Relaxed structures: R-3m KYS2(0001) on P63/mmc MoTe2(0001)

6 cells of KYS2(0001) on 8 of MoTe2(0001), with [1-100] along [11-20]; the film is strained by +1.7% and +1.7% in the plane and −1.1% along its normal. The learned potential PET-MAD placed the film on the substrate, for up to three pairs of terminations. DFT then relaxed up to 6 Å on each side of the interface, with the rest of the substrate held and the rest of the film rigid, and the same atoms of each slab alone.

The interface (18 K, 32 Mo, 36 S, 64 Te and 18 Y atoms), relaxed in r2SCAN+rVV10:
168
Lattice="7.0916 0 0 0 12.2831 0 0 0 64" pbc="T T F"
Te 1.768 1.024 7.554
Te 5.314 1.024 7.554
Te 3.541 4.094 7.554
Te 7.087 4.094 7.554
Te 1.768 7.165 7.554
Te 5.314 7.165 7.554
Te 3.541 10.236 7.554
Te 7.087 10.236 7.554
Mo 3.539 2.048 9.343
Mo 7.085 2.048 9.343
Mo 1.766 5.119 9.343
Mo 5.312 5.119 9.343
Mo 3.539 8.19 9.343
Mo 7.085 8.19 9.343
Mo 1.766 11.26 9.343
Mo 5.312 11.26 9.343
Te 1.767 1.024 11.137
Te 5.313 1.024 11.137
Te 3.54 4.094 11.137
Te 7.086 4.094 11.137
Te 1.767 7.165 11.137
Te 5.313 7.165 11.137
Te 3.54 10.236 11.137
Te 7.086 10.236 11.137
Te 0 2.047 14.615
Te 3.546 2.047 14.615
Te 1.773 5.118 14.615
Te 5.319 5.118 14.615
Te 0 8.189 14.615
Te 3.546 8.189 14.615
Te 1.773 11.259 14.615
Te 5.319 11.259 14.615
Mo 1.773 1.024 16.41
Mo 5.319 1.024 16.41
Mo 0 4.094 16.41
Mo 3.546 4.094 16.41
Mo 1.773 7.165 16.41
Mo 5.319 7.165 16.41
Mo 0 10.236 16.41
Mo 3.546 10.236 16.41
Te 0 2.047 18.206
Te 3.546 2.047 18.206
Te 1.773 5.118 18.206
Te 5.319 5.118 18.206
Te 0 8.189 18.206
Te 3.546 8.189 18.206
Te 1.773 11.259 18.206
Te 5.319 11.259 18.206
Te 1.773 1.024 21.735
Te 5.319 1.024 21.735
Te 0 4.094 21.735
Te 3.546 4.094 21.735
Te 1.773 7.165 21.735
Te 5.319 7.165 21.735
Te 0 10.236 21.735
Te 3.546 10.236 21.735
Mo 0 2.047 23.53
Mo 3.546 2.047 23.53
Mo 1.773 5.118 23.53
Mo 5.319 5.118 23.53
Mo 0 8.189 23.53
Mo 3.546 8.189 23.53
Mo 1.773 11.259 23.53
Mo 5.319 11.259 23.53
Te 1.773 1.024 25.325
Te 5.319 1.024 25.325
Te 0 4.094 25.325
Te 3.546 4.094 25.325
Te 1.773 7.165 25.325
Te 5.319 7.165 25.325
Te 0 10.236 25.325
Te 3.546 10.236 25.325
Te 0.004 2.031 28.792
Te 3.568 2.033 28.781
Te 1.797 5.109 28.805
Te 5.335 5.121 28.784
Te 0.013 8.175 28.817
Te 3.57 8.177 28.807
Te 1.794 11.24 28.816
Te 5.336 11.235 28.796
Mo 1.797 1.033 30.58
Mo 5.319 0.991 30.59
Mo 3.592 4.07 30.584
Mo 7.086 4.088 30.578
Mo 5.328 7.143 30.612
Mo 1.801 7.165 30.601
Mo 0.003 10.227 30.606
Mo 3.585 10.215 30.608
Te 7.09 2.038 32.349
Te 1.8 5.081 32.339
Te 3.567 2.035 32.386
Te 5.339 5.098 32.404
Te 0.018 8.171 32.393
Te 3.564 8.174 32.413
Te 5.337 11.249 32.415
Te 1.798 11.27 32.357
K 1.365 1.884 35.573
K 1.242 6.043 35.607
K 1.248 10.045 35.591
S 6.053 1.895 37.428
S 2.472 3.956 37.415
S 2.467 8.041 37.444
S 2.475 12.116 37.42
S 6.029 5.998 37.466
S 6.032 10.077 37.463
Y 3.699 1.896 38.835
Y 0.099 3.939 38.887
Y 3.686 5.99 38.857
Y 0.092 8.039 38.917
Y 3.688 10.085 38.858
Y 0.099 12.134 38.889
S 1.323 1.896 40.333
S 4.833 3.936 40.336
S 4.834 12.139 40.337
S 1.313 5.984 40.35
S 4.827 8.037 40.355
S 1.314 10.09 40.352
K 6.028 1.896 42.464
K 2.483 3.943 42.464
K 6.028 5.99 42.464
K 2.483 8.037 42.464
K 6.028 10.084 42.464
K 2.483 12.132 42.464
S 3.664 1.896 44.6
S 0.118 3.943 44.6
S 3.664 5.99 44.6
S 0.118 8.038 44.6
S 3.664 10.085 44.6
S 0.118 12.132 44.6
Y 1.301 1.896 46.06
Y 4.847 3.943 46.06
Y 1.301 5.99 46.06
Y 4.847 8.037 46.06
Y 1.301 10.085 46.06
Y 4.847 12.132 46.06
S 6.028 1.895 47.52
S 2.483 3.942 47.52
S 6.028 5.989 47.52
S 2.483 8.037 47.52
S 6.028 10.084 47.52
S 2.483 12.131 47.52
K 3.664 1.896 49.657
K 0.119 3.943 49.657
K 3.664 5.99 49.657
K 0.119 8.037 49.657
K 3.664 10.084 49.657
K 0.119 12.132 49.657
S 1.279 1.897 51.776
S 4.866 3.943 51.774
S 1.279 5.991 51.776
S 4.866 8.038 51.774
S 1.279 10.085 51.776
S 4.866 12.132 51.774
Y 2.506 3.94 53.206
Y 2.506 8.034 53.206
Y 2.506 12.129 53.206
Y 6.004 1.891 53.268
Y 6.004 5.986 53.268
Y 6.004 10.08 53.268
S 3.652 1.896 54.67
S 0.135 3.941 54.714
S 3.652 5.99 54.67
S 0.135 8.036 54.714
S 3.652 10.085 54.67
S 0.135 12.13 54.714
K 1.33 1.892 56.529
K 1.33 5.987 56.529
K 1.33 10.081 56.529

The strained slab of R-3m KYS2(0001) alone (18 K, 36 S and 18 Y atoms), relaxed in r2SCAN+rVV10:
72
Lattice="7.0916 0 0 0 12.2831 0 0 0 34.56" pbc="T T F"
K 1.275 1.893 6.831
K 1.275 5.985 6.831
K 1.275 10.081 6.831
S 2.474 3.939 8.614
S 2.473 8.033 8.614
S 2.473 12.128 8.613
S 6.044 1.893 8.657
S 6.044 5.986 8.657
S 6.043 10.081 8.656
Y 3.698 1.891 10.065
Y 0.098 3.939 10.119
Y 3.698 5.986 10.065
Y 0.099 8.033 10.118
Y 3.698 10.081 10.065
Y 0.098 12.128 10.118
S 4.832 3.939 11.549
S 4.832 8.034 11.549
S 4.832 12.128 11.549
S 1.325 1.892 11.551
S 1.326 5.987 11.551
S 1.326 10.081 11.551
K 6.033 1.893 13.682
K 2.487 3.94 13.682
K 6.033 5.987 13.682
K 2.487 8.034 13.682
K 6.033 10.081 13.682
K 2.487 12.129 13.682
S 3.669 1.893 15.819
S 0.123 3.94 15.819
S 3.669 5.987 15.819
S 0.123 8.034 15.819
S 3.669 10.082 15.819
S 0.123 12.129 15.819
Y 1.306 1.893 17.279
Y 4.852 3.94 17.279
Y 1.306 5.987 17.279
Y 4.852 8.034 17.279
Y 1.306 10.082 17.279
Y 4.852 12.129 17.279
S 6.033 1.892 18.738
S 2.487 3.939 18.738
S 6.033 5.986 18.738
S 2.487 8.034 18.738
S 6.033 10.081 18.738
S 2.487 12.128 18.738
K 3.669 1.893 20.875
K 0.123 3.94 20.875
K 3.669 5.987 20.875
K 0.123 8.034 20.875
K 3.669 10.081 20.875
K 0.123 12.129 20.875
S 1.284 1.893 22.994
S 4.871 3.94 22.992
S 1.284 5.988 22.994
S 4.871 8.034 22.992
S 1.284 10.082 22.994
S 4.871 12.129 22.992
Y 2.511 3.937 24.425
Y 2.511 8.031 24.425
Y 2.511 12.126 24.425
Y 6.009 1.888 24.486
Y 6.009 5.982 24.486
Y 6.009 10.077 24.486
S 3.657 1.893 25.888
S 0.14 3.938 25.933
S 3.657 5.987 25.888
S 0.14 8.033 25.933
S 3.657 10.082 25.888
S 0.14 12.127 25.933
K 1.335 1.889 27.748
K 1.335 5.984 27.748
K 1.335 10.078 27.748
